Relaxed crystal structures

Cd7SnTe8 (F-43m), relaxed in r2SCAN+rVV10:
{"group": "F-43m", "cell": {"a": 13.204}, "sites": [["Sn", "4a", 0, 0, 0], ["Cd", "4b", 0.5, 0.5, 0.5], ["Cd", "24g", -0.0017, 0.25, 0.25], ["Te", "16e", 0.1322, 0.1322, 0.1322], ["Te", "16e", 0.6249, 0.6249, 0.6249]]}

PbCd7Te8 (F-43m), relaxed in r2SCAN+rVV10:
{"group": "F-43m", "cell": {"a": 13.226}, "sites": [["Pb", "4a", 0, 0, 0], ["Cd", "4b", 0.5, 0.5, 0.5], ["Cd", "24g", -0.0019, 0.25, 0.25], ["Te", "16e", 0.1334, 0.1334, 0.1334], ["Te", "16e", 0.6249, 0.6249, 0.6249]]}

Cd2TeF2 (P-3m1), relaxed in r2SCAN+rVV10:
{"group": "P-3m1", "cell": {"a": 4.146, "c": 6.392}, "sites": [["Te", "1a", 0, 0, 0], ["Cd", "2d", "1/3", "2/3", 0.268], ["F", "2d", "1/3", "2/3", 0.6095]]}

Tl2Cd5Te3F6 (I-4m2), relaxed in r2SCAN+rVV10:
{"group": "I-4m2", "cell": {"a": 4.468, "c": 37.408}, "sites": [["Te", "2a", 0, 0, 0], ["Cd", "4f", 0, 0.5, 0.0454], ["Te", "4e", 0, 0, 0.4097], ["Cd", "4f", 0, 0.5, 0.8665], ["F", "4e", 0, 0, 0.1481], ["F", "4f", 0, 0.5, 0.8082], ["Tl", "4f", 0, 0.5, 0.1941], ["Cd", "2d", 0, 0.5, 0.75], ["F", "4e", 0, 0, 0.2527]]}

Pb3Cd4Te5F4 (P-4m2), relaxed in r2SCAN+rVV10:
{"group": "P-4m2", "cell": {"a": 4.339, "c": 22.875}, "sites": [["Te", "1a", 0, 0, 0], ["Cd", "2g", 0, 0.5, 0.0768], ["Te", "2f", 0.5, 0.5, 0.1536], ["Cd", "2g", 0, 0.5, 0.7696], ["Te", "2e", 0, 0, 0.3108], ["Pb", "2f", 0.5, 0.5, 0.3776], ["F", "2g", 0, 0.5, 0.4403], ["F", "2g", 0, 0.5, 0.5627], ["Pb", "1d", 0, 0, 0.5]]}

Tl5Cd8Te5F11 (P-4m2), relaxed in r2SCAN+rVV10:
{"group": "P-4m2", "cell": {"a": 4.491, "c": 32.421}, "sites": [["Te", "1a", 0, 0, 0], ["Cd", "2g", 0, 0.5, 0.0521], ["Te", "2f", 0.5, 0.5, 0.1041], ["Cd", "2g", 0, 0.5, 0.8438], ["Te", "2e", 0, 0, 0.2089], ["Tl", "2f", 0.5, 0.5, 0.25], ["Cd", "2e", 0, 0, 0.2992], ["F", "2g", 0, 0.5, 0.3075], ["F", "2g", 0, 0.5, 0.6942], ["F", "2e", 0, 0, 0.3664], ["Tl", "2f", 0.5, 0.5, 0.3705], ["Cd", "2e", 0, 0, 0.4332], ["F", "2g", 0, 0.5, 0.4342], ["F", "2g", 0, 0.5, 0.5659], ["F", "1d", 0, 0, 0.5], ["Tl", "1c", 0.5, 0.5, 0.5]]}

Tl3Cd8In2Te5F11 (P-4m2), relaxed in r2SCAN+rVV10:
{"group": "P-4m2", "cell": {"a": 4.482, "c": 32.456}, "sites": [["Te", "1a", 0, 0, 0], ["Cd", "2g", 0, 0.5, 0.0521], ["Te", "2f", 0.5, 0.5, 0.1043], ["Cd", "2g", 0, 0.5, 0.8436], ["Te", "2e", 0, 0, 0.2094], ["In", "2f", 0.5, 0.5, 0.2499], ["Cd", "2e", 0, 0, 0.2992], ["F", "2g", 0, 0.5, 0.3071], ["F", "2g", 0, 0.5, 0.6944], ["F", "2e", 0, 0, 0.3664], ["Tl", "2f", 0.5, 0.5, 0.3704], ["Cd", "2e", 0, 0, 0.4332], ["F", "2g", 0, 0.5, 0.4342], ["F", "2g", 0, 0.5, 0.5659], ["F", "1d", 0, 0, 0.5], ["Tl", "1c", 0.5, 0.5, 0.5]]}

Tl6PbCd9Te6F14 (I-4m2), relaxed in r2SCAN+rVV10:
{"group": "I-4m2", "cell": {"a": 4.51, "c": 81.177}, "sites": [["Cd", "2a", 0, 0, 0], ["Te", "4f", 0, 0.5, 0.0207], ["Cd", "4e", 0, 0, 0.4587], ["Te", "4f", 0, 0.5, 0.938], ["Cd", "4e", 0, 0, 0.0827], ["Te", "4f", 0, 0.5, 0.1036], ["Tl", "4f", 0, 0.5, 0.8801], ["Cd", "4f", 0, 0.5, 0.1395], ["F", "4e", 0, 0, 0.1421], ["F", "4e", 0, 0, 0.3573], ["F", "4f", 0, 0.5, 0.1663], ["Tl", "4f", 0, 0.5, 0.8324], ["Cd", "4f", 0, 0.5, 0.193], ["F", "4e", 0, 0, 0.1932], ["F", "4e", 0, 0, 0.3075], ["F", "4f", 0, 0.5, 0.2195], ["Tl", "4f", 0, 0.5, 0.7825], ["Pb", "2c", 0, 0.5, 0.25], ["F", "4e", 0, 0, 0.2589]]}

Tl5Cd6Sn2Te5F11 (P-4m2), no spin, relaxed in r2SCAN+rVV10:
{"group": "P-4m2", "cell": {"a": 4.419, "c": 35.2}, "sites": [["Te", "1a", 0, 0, 0], ["Cd", "2g", 0, 0.5, 0.0489], ["Te", "2f", 0.5, 0.5, 0.0978], ["Cd", "2g", 0, 0.5, 0.8532], ["Te", "2e", 0, 0, 0.1981], ["Tl", "2f", 0.5, 0.5, 0.2371], ["Sn", "2e", 0, 0, 0.3136], ["F", "2g", 0, 0.5, 0.33], ["F", "2g", 0, 0.5, 0.67], ["F", "2e", 0, 0, 0.3741], ["Tl", "2f", 0.5, 0.5, 0.3814], ["Cd", "2e", 0, 0, 0.4378], ["F", "2g", 0, 0.5, 0.4398], ["F", "2g", 0, 0.5, 0.5603], ["F", "1d", 0, 0, 0.5], ["Tl", "1c", 0.5, 0.5, 0.5]]}

Tl5Pb2Cd6Te5F11 (P-4m2), no spin, relaxed in r2SCAN+rVV10:
{"group": "P-4m2", "cell": {"a": 4.483, "c": 34.644}, "sites": [["Te", "1a", 0, 0, 0], ["Cd", "2g", 0, 0.5, 0.0489], ["Te", "2f", 0.5, 0.5, 0.0977], ["Cd", "2g", 0, 0.5, 0.8535], ["Te", "2e", 0, 0, 0.1977], ["Tl", "2f", 0.5, 0.5, 0.2368], ["Pb", "2e", 0, 0, 0.3089], ["F", "2g", 0, 0.5, 0.3263], ["F", "2g", 0, 0.5, 0.6738], ["F", "2e", 0, 0, 0.374], ["Tl", "2f", 0.5, 0.5, 0.3808], ["Cd", "2e", 0, 0, 0.4373], ["F", "2g", 0, 0.5, 0.439], ["F", "2g", 0, 0.5, 0.561], ["F", "1d", 0, 0, 0.5], ["Tl", "1c", 0.5, 0.5, 0.5]]}

Tl5Ca2Cd6Te5F11 (P-4m2), no spin, relaxed in r2SCAN+rVV10:
{"group": "P-4m2", "cell": {"a": 4.46, "c": 33.453}, "sites": [["Te", "1a", 0, 0, 0], ["Cd", "2g", 0, 0.5, 0.0509], ["Te", "2f", 0.5, 0.5, 0.1018], ["Cd", "2g", 0, 0.5, 0.8474], ["Te", "2e", 0, 0, 0.2052], ["Tl", "2f", 0.5, 0.5, 0.2442], ["Ca", "2e", 0, 0, 0.3051], ["F", "2g", 0, 0.5, 0.3089], ["F", "2g", 0, 0.5, 0.6928], ["F", "2e", 0, 0, 0.3701], ["Tl", "2f", 0.5, 0.5, 0.3724], ["Cd", "2e", 0, 0, 0.435], ["F", "2g", 0, 0.5, 0.4359], ["F", "2g", 0, 0.5, 0.5648], ["F", "1d", 0, 0, 0.5], ["Tl", "1c", 0.5, 0.5, 0.5]]}

Tl7CaCd12Te8F17 (Imm2), relaxed in r2SCAN+rVV10:
{"group": "Imm2", "cell": {"a": 4.462, "b": 4.465, "c": 103.809}, "sites": [["Te", "2a", 0, 0, 0], ["Te", "2a", 0, 0, 0.5333], ["Te", "2a", 0, 0, 0.0661], ["Te", "2a", 0, 0, 0.5988], ["Te", "2a", 0, 0, 0.1316], ["Te", "2a", 0, 0, 0.6644], ["Te", "2a", 0, 0, 0.1971], ["Te", "2a", 0, 0, 0.7302], ["Cd", "2b", 0, 0.5, 0.5168], ["Cd", "2b", 0, 0.5, 0.0495], ["Cd", "2b", 0, 0.5, 0.5823], ["Cd", "2b", 0, 0.5, 0.1151], ["Cd", "2b", 0, 0.5, 0.6478], ["Cd", "2b", 0, 0.5, 0.1806], ["Cd", "2b", 0, 0.5, 0.7134], ["Cd", "2a", 0, 0, 0.7584], ["Cd", "2a", 0, 0, 0.8004], ["Cd", "2a", 0, 0, 0.8423], ["Cd", "2a", 0, 0, 0.884], ["Cd", "2a", 0, 0, 0.9258], ["Ca", "2a", 0, 0, 0.9677], ["Tl", "2a", 0, 0, 0.2428], ["Tl", "2a", 0, 0, 0.2805], ["Tl", "2a", 0, 0, 0.3211], ["Tl", "2a", 0, 0, 0.3627], ["Tl", "2a", 0, 0, 0.4043], ["Tl", "2a", 0, 0, 0.4456], ["Tl", "2a", 0, 0, 0.4872], ["F", "2a", 0, 0, 0.7795], ["F", "2a", 0, 0, 0.8214], ["F", "2a", 0, 0, 0.8632], ["F", "2a", 0, 0, 0.9049], ["F", "2a", 0, 0, 0.9468], ["F", "2b", 0, 0.5, 0.2613], ["F", "2b", 0, 0.5, 0.7608], ["F", "2b", 0, 0.5, 0.3011], ["F", "2b", 0, 0.5, 0.8011], ["F", "2b", 0, 0.5, 0.3426], ["F", "2b", 0, 0.5, 0.8426], ["F", "2b", 0, 0.5, 0.3843], ["F", "2b", 0, 0.5, 0.8843], ["F", "2b", 0, 0.5, 0.426], ["F", "2b", 0, 0.5, 0.926], ["F", "2b", 0, 0.5, 0.4674], ["F", "2b", 0, 0.5, 0.9668]]}

Tl7Ca2Cd12Te9F17 (P-4m2), relaxed in r2SCAN+rVV10:
{"group": "P-4m2", "cell": {"a": 4.46, "c": 55.742}, "sites": [["Te", "1a", 0, 0, 0], ["Cd", "2g", 0, 0.5, 0.0305], ["Te", "2f", 0.5, 0.5, 0.0611], ["Cd", "2g", 0, 0.5, 0.9084], ["Te", "2e", 0, 0, 0.1221], ["Cd", "2g", 0, 0.5, 0.1527], ["Te", "2f", 0.5, 0.5, 0.1832], ["Cd", "2g", 0, 0.5, 0.7863], ["Te", "2e", 0, 0, 0.2453], ["Tl", "2f", 0.5, 0.5, 0.2686], ["Ca", "2e", 0, 0, 0.3051], ["F", "2g", 0, 0.5, 0.3075], ["F", "2g", 0, 0.5, 0.6936], ["F", "2e", 0, 0, 0.3442], ["Tl", "2f", 0.5, 0.5, 0.3456], ["Cd", "2e", 0, 0, 0.3831], ["F", "2g", 0, 0.5, 0.3836], ["F", "2g", 0, 0.5, 0.6167], ["F", "2e", 0, 0, 0.4221], ["Tl", "2f", 0.5, 0.5, 0.4224], ["Cd", "2e", 0, 0, 0.461], ["F", "2g", 0, 0.5, 0.4612], ["F", "2g", 0, 0.5, 0.539], ["F", "1d", 0, 0, 0.5], ["Tl", "1c", 0.5, 0.5, 0.5]]}

Tl7Ca2Cd12Te9F17 (P-4m2), relaxed in r2SCAN:
{"group": "P-4m2", "cell": {"a": 4.484, "c": 56.07}, "sites": [["Te", "1a", 0, 0, 0], ["Cd", "2g", 0, 0.5, 0.0305], ["Te", "2f", 0.5, 0.5, 0.061], ["Cd", "2g", 0, 0.5, 0.9086], ["Te", "2e", 0, 0, 0.1219], ["Cd", "2g", 0, 0.5, 0.1524], ["Te", "2f", 0.5, 0.5, 0.1829], ["Cd", "2g", 0, 0.5, 0.7866], ["Te", "2e", 0, 0, 0.2449], ["Tl", "2f", 0.5, 0.5, 0.2681], ["Ca", "2e", 0, 0, 0.3056], ["F", "2g", 0, 0.5, 0.3077], ["F", "2g", 0, 0.5, 0.6934], ["F", "2e", 0, 0, 0.3446], ["Tl", "2f", 0.5, 0.5, 0.3458], ["Cd", "2e", 0, 0, 0.3834], ["F", "2g", 0, 0.5, 0.3839], ["F", "2g", 0, 0.5, 0.6165], ["F", "2e", 0, 0, 0.4223], ["Tl", "2f", 0.5, 0.5, 0.4225], ["Cd", "2e", 0, 0, 0.4611], ["F", "2g", 0, 0.5, 0.4612], ["F", "2g", 0, 0.5, 0.5389], ["F", "1d", 0, 0, 0.5], ["Tl", "1c", 0.5, 0.5, 0.5]]}
